Relaxed structures from a DFT study of the gas-phase reaction NH3 + cyclo[OSiH2OSiH2OSiH2] → NH2SiH2OSiH2OSiH2OH; second reactant: a molecular model of a siloxane ring of three Si, surface modeled: silica

They can include metastable forms and fragments. Learned potentials proposed many of the starting structures.

A free molecule (9 H, 1 N, 3 O and 3 Si atoms, singlet), relaxed in ωB97X-D3(BJ):
16
pbc="F F F"
N -0.996 0.182 -1.851
H -0.545 -0.018 -2.735
H -1.759 0.831 -2.006
Si -1.338 -1.159 -0.796
H -2.32 -0.639 0.187
H -1.877 -2.334 -1.522
O 0.037 -1.656 -0.079
Si 1.06 -1.291 1.15
H 0.861 -2.274 2.236
H 2.438 -1.351 0.612
O 0.732 0.189 1.752
Si 0.814 1.726 1.167
H -0.46 2.382 1.558
H 1.977 2.422 1.76
O 1.031 1.722 -0.451
H 0.346 1.267 -0.983
